Relaxed surfaces of IrZnCu2 (C2/m)

Miller indices refer to the conventional cell with roughly a = 4.5 Å, b = 7.9 Å, c = 8.6 Å, beta = 100.1°. A slab's termination, or an adsorbate's site, needn't be the most stable one. Unless it was free, the lattice is the bulk crystal's, which may come from another functional.

A (001) slab (12 Cu, 6 Ir and 6 Zn atoms), relaxed in r2SCAN with the first 12 atoms held:
24
Lattice="4.5902 0 0 -2.2951 3.9859 0 0 0 29.1183" pbc="T T F"
Ir 0 0 11.37
Ir 2.295 1.341 11.37
Ir 0 2.645 11.37
Zn 3.073 0 13.509
Cu 0.757 1.327 13.539
Cu 3.052 2.659 13.539
Zn 1.473 0 15.58
Cu 3.768 1.335 15.58
Cu 1.473 2.651 15.58
Cu 2.189 1.327 17.621
Cu -0.106 2.659 17.621
Zn 4.462 0 17.65
Zn 3.112 0 7.051
Cu 0.805 1.326 7.215
Cu -1.491 2.659 7.215
Zn 1.532 0 9.236
Cu 3.824 1.318 9.199
Cu 1.529 2.668 9.199
Ir 2.938 0 19.795
Ir 0.663 1.332 19.79
Ir 2.958 2.654 19.79
Cu 3.721 1.328 21.912
Cu 1.426 2.658 21.912
Zn 1.424 0 22.01

A (10-1) slab (30 Cu, 15 Ir and 15 Zn atoms), relaxed in r2SCAN:
60
Lattice="7.9718 0 0 0 8.92 0 0 0 23.0414" pbc="T T F"
Zn 0 6.021 7.03
Zn 0 1.604 7.109
Cu 2.669 1.621 7.239
Cu 5.303 1.621 7.239
Zn 3.986 3.824 7.201
Ir 1.347 8.245 7.205
Ir 3.986 8.248 7.211
Ir 6.624 8.245 7.205
Cu 1.327 3.818 7.347
Cu 6.645 3.818 7.347
Cu 2.662 6.005 7.254
Cu 5.309 6.005 7.254
Ir 0 0.016 9.318
Ir 2.642 0.004 9.342
Ir 5.329 0.004 9.342
Cu 1.321 2.312 9.374
Zn 3.986 2.298 9.398
Cu 6.651 2.312 9.374
Zn 0 4.509 9.391
Cu 2.653 4.497 9.406
Cu 5.319 4.497 9.406
Cu 1.318 6.642 9.376
Cu 6.654 6.642 9.376
Zn 3.986 6.667 9.351
Ir 1.343 0.758 11.521
Ir 3.986 0.758 11.521
Ir 6.629 0.758 11.521
Cu 2.657 3.051 11.527
Cu 5.315 3.051 11.527
Cu 1.327 5.218 11.521
Zn 3.986 5.218 11.521
Cu 6.644 5.218 11.521
Zn 0 7.423 11.486
Cu 2.657 7.384 11.514
Cu 5.315 7.384 11.514
Zn 0 3.012 11.555
Cu 2.653 5.939 13.635
Cu 5.319 5.939 13.635
Zn 3.986 8.138 13.644
Ir 0 1.5 13.723
Ir 2.642 1.512 13.699
Ir 5.329 1.512 13.699
Cu 1.318 3.794 13.666
Zn 3.986 3.769 13.69
Cu 6.654 3.794 13.666
Zn 0 5.927 13.65
Cu 1.321 8.123 13.667
Cu 6.651 8.123 13.667
Cu 1.327 6.618 15.695
Cu 6.645 6.618 15.695
Ir 1.347 2.19 15.837
Ir 3.986 2.188 15.831
Ir 6.624 2.19 15.837
Cu 2.662 4.431 15.788
Cu 5.309 4.431 15.788
Zn 3.986 6.611 15.841
Cu 2.669 8.815 15.802
Cu 5.303 8.815 15.802
Zn 0 8.832 15.932
Zn 0 4.415 16.011

A (131) slab (30 Cu, 15 Ir and 15 Zn atoms), relaxed in r2SCAN:
60
Lattice="7.9558 0 0 2.5598 8.9804 0 0 0 23.0101" pbc="T T F"
Zn 6.642 3.726 7.127
Zn 3.885 8.225 7.088
Ir 2.666 1.525 7.21
Ir 5.306 1.483 7.211
Ir 7.958 1.504 7.205
Zn 5.257 5.967 7.249
Cu 6.554 8.182 7.213
Cu 9.207 8.172 7.213
Cu 1.337 3.754 7.27
Cu 3.973 3.75 7.271
Cu 2.621 5.963 7.338
Cu 7.927 5.961 7.335
Ir 1.327 0.777 9.337
Ir 3.978 0.791 9.338
Ir 6.642 0.798 9.319
Cu 5.224 7.445 9.338
Cu 2.575 7.46 9.34
Zn 2.665 3.039 9.405
Cu 5.308 3.072 9.397
Cu 7.946 3.082 9.39
Cu 3.95 5.238 9.394
Cu 6.583 5.236 9.387
Zn 9.245 5.242 9.389
Zn 7.857 7.492 9.35
Ir 0 0 11.505
Ir 2.657 0.005 11.492
Cu 1.316 2.295 11.534
Cu 3.973 2.3 11.533
Zn 6.642 2.258 11.532
Cu 2.601 4.489 11.514
Zn 5.258 4.49 11.505
Cu 7.914 4.492 11.496
Zn 3.873 6.723 11.479
Cu 6.543 6.68 11.478
Cu 9.2 6.685 11.476
Ir 7.859 8.975 11.518
Zn 1.271 3.739 13.621
Cu 3.933 3.744 13.623
Cu 6.566 3.743 13.617
Cu 2.57 5.899 13.621
Cu 5.207 5.908 13.613
Zn 7.85 5.941 13.605
Zn 2.659 1.488 13.66
Cu 5.292 1.536 13.672
Cu 7.941 1.52 13.67
Ir 3.874 8.182 13.691
Ir 6.538 8.189 13.672
Ir 9.189 8.204 13.673
Cu 2.588 3.019 15.675
Cu 7.894 3.017 15.672
Cu 6.543 5.23 15.739
Cu 9.178 5.227 15.74
Cu 1.308 0.808 15.797
Cu 3.962 0.798 15.797
Zn 5.259 3.013 15.762
Ir 2.557 7.477 15.805
Ir 5.209 7.497 15.799
Ir 7.849 7.456 15.8
Zn 6.631 0.756 15.922
Zn 3.873 5.254 15.883

A (130) slab (30 Cu, 15 Ir and 15 Zn atoms), relaxed in r2SCAN with the first 24 atoms held:
60
Lattice="7.9558 0 0 -1.4234 8.4599 0 0 0 25.182" pbc="T T F"
Cu 2.559 6.226 10.563
Cu 5.213 6.226 10.56
Zn -0.111 6.257 10.554
Cu 3.93 4.118 11.145
Zn 1.275 4.118 11.15
Cu 6.575 4.117 11.156
Cu -0.01 2.01 11.738
Zn 2.66 1.979 11.746
Cu 5.292 2.009 11.74
Ir -0.109 8.235 12.305
Ir 2.549 8.236 12.295
Ir 5.207 8.237 12.284
Cu 1.229 6.002 12.849
Zn 3.862 6.033 12.843
Cu 6.532 6.002 12.852
Cu -0.053 3.894 13.433
Cu 2.592 3.893 13.444
Zn 5.247 3.894 13.439
Cu 1.309 1.785 14.029
Cu 3.962 1.786 14.026
Zn 6.632 1.755 14.035
Ir 1.224 8.013 14.572
Ir 3.863 8.011 14.594
Ir 6.522 8.012 14.583
Zn 2.632 2.283 7.331
Cu 0 2.279 7.407
Cu 5.316 2.259 7.397
Ir 6.645 0.124 7.749
Ir 1.323 0.093 7.759
Ir 3.965 0.124 7.751
Zn 3.86 6.405 8.17
Cu 1.24 6.39 8.295
Cu 6.556 6.394 8.297
Zn 5.242 4.337 8.812
Cu -0.035 4.319 8.872
Cu 2.596 4.319 8.862
Cu 1.326 2.237 9.508
Cu 3.967 2.244 9.499
Zn 6.629 2.217 9.526
Ir 2.659 0.009 9.981
Ir 7.948 0.007 9.992
Ir 3.874 8.458 9.994
Zn -0.12 5.817 15.116
Cu 2.565 5.783 15.144
Cu 5.185 5.787 15.14
Zn 1.27 3.667 15.623
Cu 3.9 3.656 15.618
Cu 6.551 3.678 15.628
Cu -0.037 1.602 16.362
Cu 5.289 1.599 16.375
Zn 2.651 1.576 16.494
Ir -0.125 7.862 16.824
Ir 2.55 7.863 16.823
Ir 5.203 7.883 16.821
Cu 1.2 5.782 17.39
Cu 6.532 5.761 17.393
Cu -0.083 3.73 17.679
Zn 5.216 3.704 17.724
Cu 2.582 3.8 17.686
Zn 3.878 5.871 17.652
